Relaxed structures: Pm-3m FeCo(110) on Pnma LaGaO3(100)

4 cells of FeCo(110) on 1 of LaGaO3(100), with [001] along [001]; the film is strained by −2.6% and −2.8% in the plane and +3.0% along its normal. The learned potential PET-MAD placed the film on the substrate, for up to three pairs of terminations. DFT then relaxed up to 6 Å on each side of the interface, with the rest of the substrate held and the rest of the film rigid, and the same atoms of each slab alone.

The interface (24 Co, 24 Fe, 14 Ga, 14 La and 42 O atoms), relaxed in r2SCAN+rVV10:
118
Lattice="5.5103 0 0 0 7.7711 0 0 0 44.8" pbc="T T F"
O 1.032 3.967 7.238
O 1.028 7.688 7.238
La 0.16 1.944 8.085
O 3.164 5.83 8.09
O 2.596 1.939 8.266
Ga 2.615 3.963 8.28
La 0.061 5.83 8.301
Ga 2.613 7.696 8.279
O 4.293 0.219 9.34
O 4.291 3.667 9.336
O 1.589 4.148 9.873
O 1.587 7.505 9.871
La 2.841 1.942 10.794
O 0.347 1.943 10.935
O 5.153 5.828 10.944
Ga 5.508 3.898 10.954
Ga 5.508 7.759 10.954
La 2.749 5.828 11.148
O 4.005 0.286 12.198
O 4.006 3.598 12.198
O 1.233 4.173 12.5
O 1.233 7.484 12.5
La 5.482 1.943 13.604
Ga 2.755 0 13.726
Ga 2.755 3.886 13.726
O 3.137 5.828 13.676
O 2.374 1.943 13.775
La 0.028 5.828 13.848
O 4.277 0.287 14.952
O 4.277 3.599 14.952
O 1.522 4.173 15.245
O 1.522 7.484 15.245
La 2.784 1.943 16.349
O 5.129 5.828 16.422
Ga 0 0 16.471
O 0.382 1.943 16.521
Ga 0 3.886 16.471
La 2.727 5.828 16.593
O 3.988 0.287 17.697
O 3.988 3.599 17.697
O 1.233 4.173 17.991
O 1.233 7.484 17.991
La 5.482 1.943 19.095
Ga 2.755 0 19.217
Ga 2.755 3.886 19.217
O 3.137 5.828 19.167
O 2.374 1.943 19.266
La 0.028 5.828 19.338
O 4.239 0.274 20.488
O 4.247 3.619 20.481
O 1.502 4.178 20.702
O 1.495 7.485 20.696
Ga 0.027 0.021 21.93
La 2.802 1.944 21.922
O 0.368 1.951 21.935
Ga 0.025 3.881 21.931
O 5.188 5.837 21.915
La 2.739 5.832 22.047
O 4.122 0.228 23.307
O 4.106 3.676 23.29
O 1.333 4.133 23.422
O 1.348 7.55 23.403
O 2.449 1.948 24.439
La 0.033 1.971 24.48
O 3.073 5.83 24.508
La 5.457 5.857 24.518
Ga 2.737 0.03 24.804
Ga 2.741 3.883 24.802
O 5.459 0.09 25.978
O 5.452 3.944 25.98
Fe 1.353 3.32 27.265
Fe 4.055 3.317 27.264
Fe 1.344 7.205 27.268
Fe 4.054 7.207 27.261
Co 2.706 1.385 27.417
Co 2.7 5.273 27.416
Co 5.457 1.378 27.517
Co 5.459 5.26 27.516
Fe 1.335 1.372 29.383
Fe 4.069 1.369 29.384
Co 2.704 3.309 29.361
Co 5.458 3.305 29.384
Fe 1.337 5.255 29.383
Fe 4.071 5.257 29.382
Co 2.702 7.194 29.36
Co 5.458 7.191 29.382
Co 2.702 1.378 31.417
Co 5.459 1.377 31.413
Fe 1.327 3.324 31.404
Fe 4.079 3.323 31.404
Co 2.704 5.263 31.416
Co 5.458 5.262 31.413
Fe 1.327 7.208 31.404
Fe 4.08 7.21 31.403
Fe 1.326 1.381 33.436
Fe 4.081 1.381 33.436
Co 2.704 3.324 33.436
Co 5.459 3.324 33.436
Fe 1.326 5.266 33.436
Fe 4.081 5.266 33.436
Co 2.704 7.209 33.436
Co 5.459 7.209 33.436
Co 2.704 1.381 35.496
Co 5.459 1.381 35.496
Fe 1.326 3.324 35.496
Fe 4.081 3.324 35.496
Co 2.704 5.266 35.496
Co 5.459 5.266 35.496
Fe 1.326 7.209 35.496
Fe 4.081 7.209 35.496
Fe 1.326 1.381 37.555
Fe 4.081 1.381 37.555
Co 2.704 3.324 37.555
Co 5.459 3.324 37.555
Fe 1.326 5.266 37.555
Fe 4.081 5.266 37.555
Co 2.704 7.209 37.555
Co 5.459 7.209 37.555

The strained slab of Pm-3m FeCo(110) alone (24 Co and 24 Fe atoms), relaxed in r2SCAN+rVV10:
48
Lattice="5.5103 0 0 0 7.7711 0 0 0 24" pbc="T T F"
Fe 1.346 3.488 6.902
Fe 4.101 3.488 6.902
Fe 1.346 7.374 6.902
Fe 4.101 7.374 6.902
Co 2.723 1.545 7.047
Co 5.478 1.545 7.047
Co 2.723 5.431 7.047
Co 5.478 5.431 7.047
Fe 1.346 1.545 8.96
Fe 4.101 1.545 8.96
Co 2.723 3.488 8.976
Co 5.478 3.488 8.976
Fe 1.346 5.431 8.96
Fe 4.101 5.431 8.96
Co 2.723 7.374 8.976
Co 5.478 7.374 8.976
Co 2.723 1.545 11.006
Co 5.478 1.545 11.006
Fe 1.346 3.488 11.002
Fe 4.101 3.488 11.002
Co 2.723 5.431 11.006
Co 5.478 5.431 11.006
Fe 1.346 7.373 11.002
Fe 4.101 7.373 11.002
Fe 1.346 1.545 13.03
Fe 4.101 1.545 13.03
Co 2.723 3.488 13.03
Co 5.478 3.488 13.03
Fe 1.346 5.431 13.03
Fe 4.101 5.431 13.03
Co 2.723 7.373 13.03
Co 5.478 7.373 13.03
Co 2.723 1.545 15.089
Co 5.478 1.545 15.089
Fe 1.346 3.488 15.089
Fe 4.101 3.488 15.089
Co 2.723 5.431 15.089
Co 5.478 5.431 15.089
Fe 1.346 7.373 15.089
Fe 4.101 7.373 15.089
Fe 1.346 1.545 17.148
Fe 4.101 1.545 17.148
Co 2.723 3.488 17.148
Co 5.478 3.488 17.148
Fe 1.346 5.431 17.148
Fe 4.101 5.431 17.148
Co 2.723 7.373 17.148
Co 5.478 7.373 17.148

The interface (24 Co, 24 Fe, 14 Ga, 14 La and 42 O atoms), relaxed in r2SCAN+rVV10:
118
Lattice="5.5103 0 0 0 7.7711 0 0 0 44.8" pbc="T T F"
O 4.745 7.749 7.215
O 1.026 3.901 7.261
La 0.128 1.846 8.243
O 2.537 1.768 8.168
O 2.949 5.832 8.207
Ga 3.117 7.728 8.197
Ga 2.582 3.889 8.281
La 0.034 5.755 8.297
O 4.255 3.638 9.226
O 1.3 7.517 9.597
O 4.018 0.18 9.819
O 1.591 4.049 9.909
La 2.779 1.924 10.903
O 5.134 5.769 10.941
O 0.307 1.94 10.994
Ga 0.008 3.883 11.023
Ga 5.49 7.729 11.012
La 2.716 5.895 11.056
O 3.98 3.593 12.195
O 4.046 0.281 12.343
O 1.233 4.173 12.523
O 1.233 7.484 12.523
La 5.482 1.943 13.627
Ga 2.755 0 13.749
Ga 2.755 3.886 13.749
O 3.137 5.828 13.699
O 2.374 1.943 13.799
La 0.028 5.828 13.871
O 4.277 0.287 14.975
O 4.277 3.599 14.975
O 1.522 4.173 15.268
O 1.522 7.484 15.268
La 2.784 1.943 16.373
O 5.129 5.828 16.445
Ga 0 0 16.494
O 0.382 1.943 16.544
Ga 0 3.886 16.494
La 2.727 5.828 16.616
O 3.988 0.287 17.721
O 3.988 3.599 17.721
O 1.233 4.173 18.014
O 1.233 7.484 18.014
La 5.482 1.943 19.118
Ga 2.755 0 19.24
Ga 2.755 3.886 19.24
O 3.137 5.828 19.19
O 2.374 1.943 19.29
La 0.028 5.828 19.362
O 4.239 0.274 20.512
O 4.248 3.62 20.503
O 1.502 4.178 20.726
O 1.494 7.484 20.719
La 2.802 1.943 21.946
O 5.188 5.837 21.939
Ga 0.027 0.022 21.954
O 0.368 1.951 21.957
Ga 0.025 3.882 21.954
La 2.739 5.832 22.07
O 4.122 0.229 23.331
O 4.103 3.675 23.311
O 1.331 4.133 23.447
O 1.349 7.552 23.427
O 2.451 1.949 24.464
La 0.033 1.973 24.503
O 3.074 5.83 24.529
La 5.457 5.859 24.542
Ga 2.737 0.03 24.827
Ga 2.74 3.885 24.825
O 5.452 0.093 26.001
O 5.443 3.946 26.003
Fe 1.344 3.325 27.289
Fe 4.046 3.321 27.287
Fe 1.335 7.209 27.291
Fe 4.045 7.21 27.283
Co 2.697 1.389 27.44
Co 2.691 5.277 27.439
Co 5.448 1.381 27.54
Co 5.45 5.263 27.539
Fe 1.325 1.376 29.406
Fe 4.06 1.373 29.407
Co 2.695 3.313 29.384
Co 5.448 3.309 29.408
Fe 1.328 5.259 29.406
Fe 4.062 5.261 29.405
Co 2.693 7.198 29.383
Co 5.449 7.194 29.405
Co 2.693 1.382 31.44
Co 5.449 1.381 31.436
Fe 1.317 3.328 31.427
Fe 4.07 3.327 31.427
Co 2.695 5.267 31.44
Co 5.449 5.266 31.436
Fe 1.317 7.212 31.427
Fe 4.07 7.214 31.427
Fe 1.317 1.385 33.459
Fe 4.072 1.385 33.459
Co 2.694 3.328 33.459
Co 5.449 3.328 33.459
Fe 1.317 5.271 33.459
Fe 4.072 5.271 33.459
Co 2.694 7.213 33.459
Co 5.449 7.213 33.459
Co 2.694 1.385 35.519
Co 5.449 1.385 35.519
Fe 1.317 3.328 35.519
Fe 4.072 3.328 35.519
Co 2.694 5.271 35.519
Co 5.449 5.271 35.519
Fe 1.317 7.213 35.519
Fe 4.072 7.213 35.519
Fe 1.317 1.385 37.578
Fe 4.072 1.385 37.578
Co 2.694 3.328 37.578
Co 5.449 3.328 37.578
Fe 1.317 5.271 37.578
Fe 4.072 5.271 37.578
Co 2.694 7.213 37.578
Co 5.449 7.213 37.578
